Relaxed structures from a DFT study of B on Ga's site next to interstitial N in GaN (P63mc)

They can include metastable forms and reference structures, such as a clean host or a free molecule. Learned potentials proposed many of the starting structures, and made any amorphous part.

A periodic cell (BGa149N151, charge +1, net moment 2 μB), relaxed in DD-r2SCAN (18.4% exact exchange):
301
Lattice="15.8551 0 0 -7.9275 13.7309 0 0 0 15.4707" pbc="T T T"
Ga 3.169 1.832 0
Ga 12.684 1.827 -0.002
Ga 4.765 4.592 0.005
Ga 0.003 7.325 -0.002
Ga 3.178 7.326 0.002
Ga 6.379 7.35 0.033
Ga 7.923 10.023 0.033
Ga 1.574 10.08 -0.001
Ga -6.351 12.8 0.005
Ga -0.014 12.823 -0.001
Ga 3.156 12.82 -0.001
Ga 6.343 12.808 0.002
N 5.381 9.709 1.751
N 0.002 1.828 1.939
N 3.159 1.838 1.946
N 12.682 1.826 1.947
N 6.322 1.852 1.944
N 9.48 1.865 1.939
N -1.579 4.573 1.944
N 1.589 4.576 1.939
N 7.917 4.607 1.942
N 11.105 4.568 1.941
N -3.16 7.322 1.941
N 0.003 7.327 1.947
N 9.552 7.3 1.938
N -4.788 10.064 1.942
N -1.631 10.08 1.939
N 1.489 10.094 1.945
N -3.2 12.822 1.944
N -0.033 12.834 1.946
N 3.101 12.886 1.945
N 4.772 4.646 1.951
N 3.17 7.346 1.951
N 6.445 7.512 2.027
N 7.815 9.885 2.027
N -6.395 12.767 1.951
N 6.321 12.805 1.951
N 4.384 10.284 2.264
Ga 1.575 0.894 2.576
Ga 4.744 0.922 2.579
Ga 7.904 0.935 2.579
Ga 14.282 0.933 2.581
Ga 11.057 0.982 2.584
Ga 0.006 3.658 2.578
Ga 3.184 3.681 2.576
Ga 6.338 3.684 2.579
Ga 9.502 3.687 2.579
Ga 12.69 3.661 2.579
Ga -1.582 6.402 2.579
Ga 1.576 6.388 2.581
Ga 7.968 6.425 2.589
Ga 11.124 6.393 2.579
Ga 4.801 6.496 2.588
B 6.587 9.012 2.57
Ga 9.518 9.11 2.589
Ga -3.199 9.15 2.579
Ga -0.079 9.157 2.584
Ga 7.873 11.817 2.588
Ga -4.779 11.892 2.579
Ga -1.615 11.91 2.579
Ga 1.54 11.926 2.592
Ga 2.903 9.078 2.681
Ga 4.688 12.17 2.681
N 6.372 9.136 4.198
N 1.582 0.909 4.519
N 4.751 0.918 4.522
N 7.92 0.923 4.523
N 11.088 0.926 4.528
N 14.27 0.918 4.523
N 0.003 3.66 4.521
N 3.174 3.668 4.519
N 6.341 3.669 4.52
N 9.512 3.668 4.522
N 12.688 3.659 4.523
N -1.582 6.406 4.523
N 1.584 6.406 4.523
N 4.758 6.425 4.518
N 7.944 6.405 4.523
N 11.111 6.4 4.522
N 9.523 9.14 4.523
N -3.178 9.151 4.522
N -0.015 9.157 4.528
N -4.763 11.897 4.52
N -1.597 11.903 4.523
N 1.573 11.907 4.532
N 7.913 11.89 4.518
N 3.126 9.14 4.569
N 4.745 11.946 4.569
Ga 4.779 10.056 5.037
Ga 6.357 7.349 5.083
Ga 7.912 10.044 5.083
Ga 0.003 1.832 5.16
Ga 3.167 1.833 5.154
Ga 6.333 1.838 5.158
Ga 9.501 1.842 5.164
Ga 12.682 1.833 5.163
Ga -1.583 4.575 5.159
Ga 1.585 4.573 5.16
Ga 4.76 4.585 5.15
Ga 7.927 4.578 5.16
Ga 11.102 4.573 5.16
Ga -3.166 7.321 5.16
Ga -0.003 7.323 5.163
Ga 3.165 7.303 5.181
Ga 9.531 7.313 5.16
Ga -4.758 10.069 5.16
Ga -1.601 10.073 5.164
Ga 1.55 10.087 5.194
Ga -6.347 12.809 5.15
Ga -3.182 12.819 5.158
Ga -0.019 12.826 5.163
Ga 3.138 12.837 5.194
Ga 6.356 12.831 5.181
N 6.346 7.341 7.042
N 4.774 10.059 7.014
N 7.913 10.057 7.042
N -0.001 1.83 7.103
N 3.167 1.833 7.099
N 6.337 1.834 7.102
N 9.509 1.833 7.106
N 12.684 1.828 7.105
N -1.583 4.576 7.103
N 1.586 4.578 7.103
N 4.757 4.581 7.093
N 7.925 4.577 7.1
N 11.1 4.574 7.103
N -3.168 7.323 7.103
N 0.002 7.324 7.105
N 3.169 7.319 7.109
N 9.521 7.318 7.096
N -4.758 10.07 7.1
N -1.589 10.071 7.106
N 1.579 10.076 7.122
N -6.345 12.812 7.093
N -3.177 12.818 7.102
N -0.008 12.82 7.105
N 3.161 12.818 7.122
N 6.345 12.818 7.109
Ga 1.584 0.912 7.735
Ga 4.752 0.918 7.735
Ga 7.921 0.92 7.739
Ga 11.096 0.923 7.746
Ga 14.27 0.918 7.743
Ga 0.001 3.66 7.738
Ga 3.173 3.664 7.735
Ga 6.34 3.664 7.735
Ga 9.512 3.665 7.738
Ga 12.686 3.661 7.738
Ga -1.584 6.406 7.738
Ga 1.583 6.405 7.743
Ga 4.767 6.412 7.714
Ga 7.926 6.413 7.71
Ga 11.103 6.405 7.737
Ga -3.175 9.153 7.738
Ga -0.008 9.152 7.746
Ga 3.183 9.159 7.708
Ga 6.34 9.155 7.712
Ga 9.507 9.152 7.71
Ga -4.76 11.9 7.735
Ga -1.593 11.903 7.739
Ga 4.758 11.887 7.708
Ga 7.929 11.888 7.714
Ga 1.573 11.907 7.752
N 1.585 0.912 9.681
N 4.754 0.916 9.68
N 7.925 0.917 9.683
N 11.098 0.917 9.687
N 14.27 0.912 9.686
N 0.003 3.66 9.683
N 3.173 3.663 9.681
N 6.341 3.664 9.68
N 9.513 3.662 9.681
N 12.687 3.659 9.681
N -1.582 6.406 9.681
N 1.588 6.408 9.686
N 4.761 6.408 9.66
N 7.93 6.408 9.656
N 11.101 6.406 9.68
N -3.171 9.153 9.681
N -0.001 9.153 9.687
N 3.177 9.157 9.663
N 6.342 9.153 9.66
N 9.514 9.151 9.657
N -4.76 11.899 9.68
N -1.589 11.901 9.683
N 1.581 11.902 9.69
N 4.757 11.893 9.663
N 7.929 11.896 9.66
Ga 0.002 1.829 10.316
Ga 3.17 1.831 10.314
Ga 6.339 1.833 10.314
Ga 9.51 1.832 10.316
Ga 12.686 1.831 10.317
Ga -1.583 4.575 10.314
Ga 1.588 4.576 10.316
Ga 4.758 4.581 10.312
Ga 7.928 4.58 10.307
Ga 11.101 4.575 10.313
Ga -3.169 7.322 10.313
Ga 0.001 7.321 10.317
Ga 3.179 7.323 10.301
Ga 6.347 7.314 10.287
Ga 9.513 7.323 10.302
Ga -4.759 10.067 10.308
Ga -1.588 10.071 10.316
Ga 1.586 10.068 10.306
Ga 4.758 10.068 10.302
Ga 7.938 10.07 10.287
Ga -6.345 12.812 10.312
Ga -3.175 12.817 10.314
Ga -0.006 12.819 10.318
Ga 3.172 12.815 10.306
Ga 6.346 12.808 10.301
N 6.351 7.304 12.227
N 7.948 10.071 12.227
N 0.001 1.828 12.262
N 3.168 1.832 12.261
N 6.339 1.834 12.259
N 9.512 1.83 12.26
N 12.687 1.827 12.262
N -1.582 4.575 12.259
N 1.589 4.577 12.262
N 4.758 4.586 12.263
N 7.93 4.578 12.256
N 11.102 4.573 12.257
N -3.166 7.321 12.257
N 0.005 7.322 12.262
N 3.181 7.321 12.257
N 9.515 7.322 12.253
N -4.756 10.066 12.256
N -1.586 10.071 12.26
N 1.586 10.069 12.257
N 4.764 10.065 12.261
N -6.349 12.81 12.263
N -3.175 12.816 12.259
N -0.003 12.817 12.263
N 3.171 12.815 12.257
N 6.348 12.808 12.257
Ga 6.381 9.131 12.81
Ga 1.586 0.911 12.894
Ga 4.754 0.916 12.892
Ga 7.923 0.919 12.892
Ga 11.097 0.919 12.889
Ga 14.272 0.912 12.89
Ga 0.002 3.66 12.891
Ga 3.175 3.663 12.894
Ga 6.343 3.665 12.89
Ga 9.515 3.663 12.888
Ga 12.688 3.66 12.891
Ga -1.582 6.405 12.891
Ga 1.59 6.406 12.89
Ga 4.771 6.414 12.9
Ga 7.933 6.405 12.892
Ga 11.104 6.404 12.884
Ga 3.162 9.147 12.87
Ga -3.171 9.151 12.888
Ga -0.004 9.153 12.889
Ga 9.518 9.15 12.892
Ga -4.759 11.897 12.89
Ga -1.591 11.902 12.892
Ga 1.581 11.902 12.889
Ga 4.757 11.911 12.87
Ga 7.929 11.884 12.9
N 6.405 9.117 14.736
N 1.584 0.903 14.843
N 4.752 0.917 14.837
N 7.921 0.92 14.838
N 11.097 0.914 14.836
N 14.269 0.902 14.84
N 0.005 3.658 14.837
N 3.18 3.669 14.843
N 6.342 3.669 14.837
N 9.515 3.665 14.834
N 12.69 3.655 14.837
N -1.577 6.405 14.837
N 1.597 6.415 14.84
N 7.934 6.411 14.845
N 11.111 6.4 14.829
N 9.514 9.147 14.845
N -3.173 9.15 14.834
N 0.001 9.156 14.836
N 3.18 9.163 14.847
N -4.763 11.896 14.837
N -1.593 11.902 14.838
N 1.579 11.904 14.84
N 4.753 11.888 14.847
N 4.784 6.436 14.865
N 7.917 11.861 14.865
Ga 4.829 10.027 15.225
Ga 0.002 1.827 15.465
Ga 6.334 1.838 15.469
Ga 9.506 1.837 15.464
Ga -1.581 4.574 15.469
Ga 1.589 4.577 15.465
Ga 7.93 4.579 15.467
Ga 11.105 4.572 15.467
Ga -3.164 7.32 15.467
Ga 9.534 7.311 15.467
Ga -4.757 10.066 15.467
Ga -1.594 10.072 15.464
Ga -3.181 12.818 15.469

A periodic cell (BGa149N151, net moment 1 μB), relaxed in DD-r2SCAN (18.4% exact exchange):
301
Lattice="15.8551 0 0 -7.9275 13.7309 0 0 0 15.4707" pbc="T T T"
Ga 9.536 1.834 0.004
Ga 12.688 1.865 0.032
Ga 1.54 4.474 0.026
Ga -1.613 4.556 0.032
Ga 7.919 4.581 0
Ga 11.076 4.59 0.01
Ga -3.162 7.301 0.004
Ga 0.005 7.297 0.008
Ga 3.158 7.299 0
Ga 6.334 7.327 -0.001
Ga 9.505 7.328 0
Ga 1.598 10.062 0.002
Ga 4.771 10.093 0
Ga 3.196 12.824 0.008
Ga 6.408 12.906 0.026
N 1.037 1.232 0.178
B -0.261 1.981 0.177
N -0.272 1.988 1.826
N 3.195 1.838 1.912
N 6.337 1.83 1.94
N 9.487 1.838 1.947
N 4.743 4.58 1.938
N 7.909 4.584 1.944
N -3.191 7.342 1.947
N 3.161 7.321 1.943
N 6.33 7.33 1.943
N 9.498 7.335 1.944
N -4.758 10.073 1.94
N -1.584 10.067 1.943
N 1.585 10.069 1.946
N 4.753 10.079 1.943
N 7.917 10.079 1.938
N -6.336 12.79 1.912
N -3.165 12.812 1.931
N 0.003 12.815 1.943
N 12.601 1.856 1.964
N -1.649 4.636 1.964
N 1.558 4.566 1.958
N 11.065 4.596 1.953
N -0.008 7.325 1.951
N 3.166 12.821 1.951
N 6.338 12.844 1.958
Ga 1.459 0.988 2.288
Ga 4.749 0.909 2.577
Ga 7.915 0.914 2.581
Ga 11.057 0.919 2.593
Ga 14.186 0.953 2.586
Ga -0.074 3.715 2.586
Ga 3.157 3.658 2.572
Ga 6.328 3.662 2.574
Ga 9.492 3.668 2.584
Ga 12.646 3.683 2.595
Ga -1.61 6.442 2.593
Ga 1.576 6.403 2.578
Ga 4.747 6.409 2.577
Ga 7.915 6.415 2.578
Ga 11.082 6.423 2.584
Ga -3.176 9.165 2.581
Ga 0.002 9.154 2.582
Ga 3.171 9.154 2.577
Ga 6.336 9.161 2.577
Ga 9.505 9.166 2.574
Ga -4.755 11.91 2.577
Ga -1.581 11.897 2.574
Ga 1.586 11.898 2.582
Ga 4.756 11.91 2.578
Ga 7.923 11.914 2.572
N 1.54 0.941 4.386
N 4.744 0.916 4.515
N 7.917 0.916 4.525
N 11.08 0.918 4.537
N 14.241 0.927 4.524
N -0.024 3.68 4.524
N 3.159 3.666 4.512
N 6.331 3.664 4.518
N 9.5 3.665 4.529
N 12.665 3.673 4.537
N -1.597 6.422 4.537
N 1.578 6.412 4.523
N 4.749 6.409 4.522
N 7.918 6.413 4.523
N 11.088 6.417 4.529
N -3.178 9.162 4.525
N -0.002 9.156 4.527
N 3.169 9.155 4.523
N 6.337 9.159 4.522
N 9.505 9.162 4.518
N -4.763 11.91 4.515
N -1.587 11.901 4.518
N 1.583 11.9 4.527
N 4.749 11.904 4.523
N 7.917 11.908 4.512
Ga -0.008 1.835 5.121
Ga 3.125 1.82 5.096
Ga 1.572 4.579 5.148
Ga -3.174 12.817 5.146
Ga 6.333 12.826 5.148
Ga -6.356 12.86 5.096
Ga 6.328 1.833 5.151
Ga 9.499 1.835 5.165
Ga 12.664 1.841 5.167
Ga -1.605 4.589 5.167
Ga 4.744 4.575 5.152
Ga 7.915 4.581 5.156
Ga 11.082 4.586 5.167
Ga -3.182 7.333 5.165
Ga -0.005 7.326 5.164
Ga 3.164 7.324 5.158
Ga 6.333 7.328 5.156
Ga 9.502 7.332 5.156
Ga -4.766 10.08 5.151
Ga -1.588 10.071 5.156
Ga 1.584 10.07 5.159
Ga 4.752 10.075 5.158
Ga 7.922 10.081 5.152
Ga -0.003 12.816 5.156
Ga 3.166 12.818 5.164
N -0.005 1.833 7.08
N 3.159 1.828 7.063
N 6.341 1.833 7.094
N 9.51 1.833 7.109
N 12.677 1.837 7.111
N -1.595 4.58 7.111
N 1.578 4.578 7.095
N 4.75 4.577 7.097
N 7.922 4.58 7.101
N 11.092 4.58 7.112
N -3.175 7.324 7.109
N -0.002 7.321 7.111
N 3.166 7.323 7.105
N 6.336 7.326 7.102
N 9.507 7.326 7.101
N -4.759 10.069 7.094
N -1.584 10.067 7.101
N 1.586 10.069 7.105
N 4.754 10.074 7.105
N 7.924 10.074 7.097
N -6.346 12.826 7.063
N -3.168 12.813 7.088
N 0.002 12.815 7.101
N 3.172 12.818 7.11
N 6.337 12.821 7.095
Ga 1.58 0.918 7.713
Ga 4.749 0.917 7.706
Ga 7.925 0.915 7.732
Ga 11.098 0.918 7.745
Ga 14.267 0.92 7.727
Ga -0.006 3.66 7.727
Ga 3.162 3.657 7.717
Ga 6.336 3.663 7.729
Ga 9.507 3.664 7.739
Ga 12.679 3.664 7.75
Ga -1.588 6.407 7.745
Ga 1.583 6.402 7.742
Ga 4.752 6.407 7.735
Ga 7.922 6.411 7.734
Ga 11.093 6.411 7.739
Ga -3.172 9.156 7.732
Ga 0.001 9.152 7.738
Ga 3.171 9.153 7.74
Ga 6.34 9.158 7.734
Ga 9.509 9.158 7.729
Ga -4.762 11.905 7.706
Ga -1.584 11.899 7.729
Ga 1.588 11.9 7.738
Ga 4.76 11.905 7.742
Ga 7.926 11.91 7.717
N 1.592 0.911 9.666
N 4.769 0.91 9.653
N 7.938 0.912 9.677
N 11.11 0.917 9.693
N 14.274 0.918 9.675
N -0.001 3.656 9.675
N 3.166 3.662 9.669
N 6.342 3.661 9.674
N 9.513 3.662 9.684
N 12.688 3.659 9.699
N -1.582 6.397 9.693
N 1.587 6.394 9.692
N 4.756 6.406 9.681
N 7.926 6.408 9.68
N 11.098 6.407 9.684
N -3.163 9.146 9.677
N 0.008 9.146 9.683
N 3.177 9.15 9.687
N 6.343 9.155 9.681
N 9.513 9.154 9.674
N -4.746 11.892 9.653
N -1.574 11.893 9.673
N 1.596 11.897 9.683
N 4.769 11.906 9.692
N 7.924 11.903 9.669
Ga 0.002 1.829 10.299
Ga 3.189 1.829 10.279
Ga 6.352 1.829 10.298
Ga 9.521 1.831 10.316
Ga 12.698 1.828 10.336
Ga -1.576 4.566 10.336
Ga 1.577 4.561 10.33
Ga 4.755 4.574 10.306
Ga 7.927 4.577 10.312
Ga 11.099 4.576 10.319
Ga -3.167 7.316 10.316
Ga 0.004 7.315 10.321
Ga 3.169 7.317 10.32
Ga 6.341 7.323 10.312
Ga 9.512 7.323 10.312
Ga -4.75 10.062 10.298
Ga -1.578 10.063 10.31
Ga 1.591 10.066 10.317
Ga 4.76 10.073 10.32
Ga 7.929 10.072 10.306
Ga -6.331 12.8 10.279
Ga -3.161 12.81 10.289
Ga 0.009 12.812 10.31
Ga 3.179 12.816 10.321
Ga 6.351 12.831 10.33
N 0.024 1.817 12.246
N 3.211 1.823 12.22
N 6.367 1.829 12.242
N -4.742 10.048 12.242
N -6.315 12.784 12.22
N -3.148 12.802 12.236
N 9.533 1.831 12.26
N 12.717 1.826 12.291
N -1.565 4.55 12.291
N 1.564 4.541 12.293
N 4.756 4.571 12.254
N 7.928 4.577 12.257
N 11.1 4.576 12.263
N -3.161 7.305 12.26
N 0.007 7.308 12.266
N 3.165 7.312 12.268
N 6.34 7.324 12.258
N 9.513 7.322 12.257
N -1.572 10.056 12.255
N 1.594 10.064 12.262
N 4.763 10.08 12.268
N 7.932 10.072 12.254
N 0.018 12.81 12.255
N 3.187 12.816 12.266
N 6.363 12.852 12.293
Ga 1.616 0.897 12.77
Ga 4.792 0.9 12.862
Ga 7.949 0.91 12.886
Ga 11.119 0.916 12.9
Ga 3.175 3.645 12.882
Ga 6.345 3.656 12.885
Ga 9.514 3.661 12.894
Ga 12.681 3.663 12.91
Ga -1.576 6.389 12.9
Ga 1.583 6.38 12.907
Ga 4.757 6.402 12.89
Ga 7.926 6.408 12.891
Ga 11.099 6.407 12.894
Ga -3.156 9.137 12.886
Ga 0.013 9.14 12.894
Ga 3.179 9.149 12.897
Ga 6.347 9.156 12.89
Ga 9.519 9.153 12.885
Ga -4.726 11.876 12.862
Ga -1.563 11.887 12.884
Ga 1.603 11.895 12.894
Ga 4.779 11.915 12.907
Ga 7.944 11.904 12.882
Ga 14.32 0.953 12.972
Ga -0.008 3.599 12.972
N 1.851 0.762 14.679
N 4.856 0.882 14.805
N 7.969 0.905 14.83
N 11.13 0.921 14.843
N 3.167 3.63 14.827
N 6.339 3.656 14.832
N 9.503 3.664 14.839
N -1.575 6.377 14.843
N 4.752 6.402 14.834
N 7.921 6.411 14.836
N 11.091 6.415 14.839
N -3.142 9.122 14.83
N 0.021 9.13 14.839
N 3.185 9.146 14.842
N 6.345 9.16 14.834
N 9.516 9.159 14.832
N -4.678 11.83 14.805
N -1.546 11.877 14.828
N 1.616 11.894 14.839
N 7.952 11.919 14.827
N 12.652 3.68 14.85
N 1.57 6.334 14.853
N 4.813 11.95 14.853
N 14.405 1.092 14.962
N -0.085 3.456 14.962
Ga 3.344 1.831 15.466
Ga 6.4 1.825 15.468
Ga 4.751 4.576 15.467
Ga -4.723 10.021 15.468
Ga -1.564 10.049 15.469
Ga 7.925 10.074 15.467
Ga -6.256 12.665 15.466
Ga -3.126 12.789 15.459
Ga 0.028 12.807 15.469

A periodic cell (BGa149N151, charge -1), relaxed in DD-r2SCAN (18.4% exact exchange):
301
Lattice="15.8551 0 0 -7.9275 13.7309 0 0 0 15.4707" pbc="T T T"
Ga 6.39 1.824 -0.001
Ga 9.533 1.834 0.004
Ga 12.691 1.864 0.026
Ga 1.529 4.452 0.022
Ga -1.611 4.554 0.026
Ga 7.915 4.581 0.001
Ga 11.074 4.591 0.011
Ga -3.164 7.304 0.004
Ga 0.004 7.294 0.007
Ga 3.155 7.295 -0.001
Ga 6.332 7.329 0
Ga 9.503 7.331 0.001
Ga -4.727 10.031 -0.001
Ga 1.598 10.062 0.002
Ga 4.772 10.097 -0.001
Ga 3.198 12.826 0.007
Ga 6.422 12.927 0.022
B -0.212 1.952 0.208
N 1.035 1.231 0.258
N -0.304 2.006 1.843
N 3.227 1.84 1.916
N 6.349 1.831 1.943
N 9.487 1.839 1.948
N 4.745 4.583 1.939
N 7.91 4.585 1.945
N -3.192 7.341 1.948
N 3.161 7.321 1.944
N 6.33 7.33 1.944
N 9.497 7.334 1.945
N -4.753 10.063 1.943
N -1.581 10.064 1.944
N 1.587 10.068 1.947
N 4.753 10.078 1.944
N 7.917 10.076 1.939
N -6.322 12.762 1.916
N -3.157 12.807 1.932
N 0.007 12.814 1.944
N 12.591 1.857 1.963
N -1.654 4.644 1.963
N 1.56 4.564 1.958
N 11.064 4.597 1.954
N -0.007 7.324 1.952
N 3.167 12.82 1.952
N 6.34 12.844 1.958
Ga 1.457 0.989 2.188
Ga 4.754 0.908 2.572
Ga 7.918 0.914 2.581
Ga 11.056 0.92 2.592
Ga 14.183 0.953 2.584
Ga 3.158 3.645 2.565
Ga -0.076 3.717 2.583
Ga 6.326 3.66 2.572
Ga 9.491 3.668 2.583
Ga 12.649 3.682 2.59
Ga -1.611 6.442 2.592
Ga 1.578 6.397 2.574
Ga 4.747 6.407 2.576
Ga 7.915 6.415 2.577
Ga 11.082 6.423 2.583
Ga -3.175 9.163 2.581
Ga 0.003 9.152 2.58
Ga 3.172 9.153 2.575
Ga 6.338 9.162 2.576
Ga 9.506 9.168 2.572
Ga -4.752 11.906 2.572
Ga -1.58 11.897 2.571
Ga 1.589 11.898 2.58
Ga 4.762 11.912 2.574
Ga 7.935 11.92 2.565
N 1.543 0.94 4.384
N 4.751 0.913 4.516
N 7.919 0.915 4.527
N 11.079 0.917 4.538
N 14.238 0.926 4.526
N -0.025 3.683 4.526
N 3.16 3.667 4.511
N 6.332 3.664 4.519
N 9.5 3.665 4.53
N 12.664 3.673 4.536
N -1.597 6.423 4.538
N 1.579 6.412 4.523
N 4.75 6.409 4.523
N 7.919 6.413 4.524
N 11.088 6.417 4.53
N -3.175 9.161 4.527
N 0 9.155 4.527
N 3.17 9.154 4.524
N 6.337 9.158 4.523
N 9.506 9.161 4.519
N -4.757 11.906 4.516
N -1.583 11.898 4.518
N 1.585 11.899 4.527
N 4.75 11.903 4.522
N 7.917 11.906 4.511
Ga -0.001 1.831 5.106
Ga 3.121 1.814 5.083
Ga 6.328 1.832 5.149
Ga 1.573 4.576 5.145
Ga 4.742 4.573 5.149
Ga -4.765 10.081 5.149
Ga 7.924 10.083 5.149
Ga -3.173 12.816 5.143
Ga 6.337 12.826 5.145
Ga -6.353 12.866 5.083
Ga 9.499 1.834 5.166
Ga 12.666 1.841 5.165
Ga -1.603 4.587 5.165
Ga 7.914 4.581 5.156
Ga 11.083 4.586 5.165
Ga -3.181 7.333 5.166
Ga -0.004 7.324 5.163
Ga 3.164 7.323 5.156
Ga 6.333 7.328 5.155
Ga 9.503 7.333 5.156
Ga -1.587 10.071 5.156
Ga 1.585 10.069 5.159
Ga 4.753 10.075 5.156
Ga -0.002 12.815 5.156
Ga 3.168 12.818 5.163
N -0.005 1.834 7.074
N 3.162 1.828 7.059
N 6.342 1.833 7.094
N 9.51 1.833 7.11
N 12.676 1.837 7.111
N -1.595 4.58 7.11
N 1.578 4.578 7.093
N 4.751 4.578 7.096
N 7.922 4.58 7.102
N 11.092 4.581 7.111
N -3.175 7.324 7.11
N -0.001 7.321 7.11
N 3.166 7.323 7.105
N 6.336 7.326 7.102
N 9.507 7.326 7.102
N -4.758 10.068 7.094
N -1.583 10.067 7.102
N 1.586 10.069 7.106
N 4.754 10.074 7.105
N 7.924 10.074 7.096
N -6.345 12.824 7.059
N -3.166 12.812 7.088
N 0.003 12.814 7.102
N 3.172 12.818 7.11
N 6.337 12.821 7.093
Ga 1.58 0.918 7.706
Ga 4.748 0.917 7.703
Ga 7.924 0.915 7.733
Ga 11.099 0.918 7.745
Ga 14.271 0.922 7.724
Ga -0.005 3.657 7.724
Ga 3.161 3.655 7.713
Ga 6.335 3.662 7.729
Ga 9.506 3.665 7.74
Ga 12.679 3.664 7.749
Ga -1.588 6.406 7.745
Ga 1.583 6.4 7.742
Ga 4.751 6.406 7.734
Ga 7.922 6.411 7.735
Ga 11.093 6.412 7.74
Ga -3.172 9.156 7.733
Ga 0.001 9.151 7.739
Ga 3.172 9.153 7.74
Ga 6.34 9.159 7.734
Ga 9.509 9.159 7.729
Ga -4.762 11.907 7.703
Ga -1.585 11.899 7.73
Ga 1.588 11.9 7.739
Ga 4.762 11.906 7.742
Ga 7.929 11.912 7.713
N 4.769 0.91 9.649
N -4.746 11.892 9.649
N 1.592 0.912 9.657
N 7.937 0.912 9.677
N 11.109 0.918 9.692
N 14.275 0.92 9.673
N -0.001 3.654 9.673
N 3.166 3.663 9.664
N 6.341 3.662 9.674
N 9.512 3.663 9.684
N 12.686 3.66 9.696
N -1.582 6.398 9.692
N 1.586 6.394 9.69
N 4.755 6.407 9.681
N 7.925 6.409 9.68
N 11.097 6.408 9.684
N -3.164 9.147 9.677
N 0.007 9.147 9.684
N 3.176 9.151 9.687
N 6.342 9.155 9.681
N 9.512 9.154 9.674
N -1.575 11.894 9.674
N 1.595 11.897 9.684
N 4.768 11.906 9.69
N 7.923 11.903 9.664
Ga 0.008 1.826 10.307
Ga 3.187 1.827 10.279
Ga 6.348 1.828 10.301
Ga 9.52 1.831 10.317
Ga 12.699 1.828 10.336
Ga -1.576 4.564 10.336
Ga 1.576 4.559 10.33
Ga 4.752 4.572 10.307
Ga 7.925 4.577 10.314
Ga 11.099 4.577 10.32
Ga -3.168 7.317 10.317
Ga 0.003 7.315 10.323
Ga 3.168 7.317 10.322
Ga 6.34 7.324 10.314
Ga 9.511 7.325 10.314
Ga -4.751 10.066 10.301
Ga -1.579 10.064 10.313
Ga 1.59 10.066 10.319
Ga 4.76 10.075 10.322
Ga 7.929 10.075 10.307
Ga -6.331 12.803 10.279
Ga -3.165 12.812 10.293
Ga 0.008 12.813 10.313
Ga 3.18 12.816 10.323
Ga 6.352 12.833 10.33
N 0.029 1.814 12.249
N 3.213 1.825 12.209
N 6.366 1.829 12.242
N -4.743 10.049 12.242
N -6.317 12.782 12.209
N -3.151 12.804 12.237
N 9.531 1.832 12.26
N 12.714 1.829 12.286
N 1.563 4.543 12.287
N -1.569 4.552 12.286
N 4.755 4.573 12.252
N 7.926 4.578 12.258
N 11.097 4.578 12.263
N -3.163 7.307 12.26
N 0.006 7.309 12.267
N 3.164 7.313 12.268
N 6.339 7.325 12.259
N 9.511 7.323 12.258
N -1.573 10.057 12.257
N 1.593 10.065 12.263
N 4.762 10.08 12.268
N 7.93 10.073 12.252
N 0.016 12.811 12.257
N 3.186 12.817 12.267
N 6.36 12.852 12.286
Ga 1.623 0.894 12.812
Ga 4.784 0.904 12.876
Ga 7.945 0.912 12.889
Ga 11.119 0.919 12.902
Ga 3.171 3.64 12.883
Ga 6.342 3.656 12.888
Ga 9.512 3.662 12.896
Ga 12.68 3.664 12.911
Ga -1.578 6.388 12.902
Ga 1.581 6.376 12.911
Ga 4.755 6.401 12.892
Ga 7.925 6.409 12.893
Ga 11.097 6.408 12.896
Ga -3.159 9.14 12.889
Ga 0.011 9.14 12.897
Ga 3.179 9.149 12.899
Ga 6.347 9.158 12.892
Ga 9.518 9.157 12.888
Ga -4.733 11.881 12.876
Ga -1.569 11.891 12.888
Ga 1.602 11.897 12.897
Ga 4.781 11.919 12.911
Ga 7.946 11.91 12.883
Ga 14.321 0.956 12.981
Ga -0.01 3.596 12.981
N 1.905 0.731 14.671
N 4.861 0.888 14.81
N 7.968 0.907 14.831
N 11.122 0.923 14.842
N 3.166 3.64 14.822
N 6.339 3.659 14.833
N 9.5 3.666 14.84
N 12.644 3.684 14.849
N -1.581 6.384 14.843
N 4.753 6.402 14.835
N 7.919 6.412 14.837
N 11.088 6.417 14.84
N -3.144 9.122 14.832
N 0.02 9.131 14.841
N 3.185 9.146 14.844
N 6.345 9.16 14.835
N 9.514 9.158 14.833
N -4.681 11.823 14.811
N -1.547 11.878 14.831
N 1.615 11.894 14.841
N 7.943 11.915 14.822
N 1.569 6.334 14.855
N 4.812 11.951 14.855
N 14.38 1.092 14.95
N -0.097 3.477 14.95
Ga 3.278 1.819 15.445
Ga -6.279 12.729 15.446
Ga 4.742 4.569 15.467
Ga -1.568 10.051 15.469
Ga 7.927 10.085 15.466
Ga -3.139 12.797 15.456
Ga 0.024 12.809 15.469
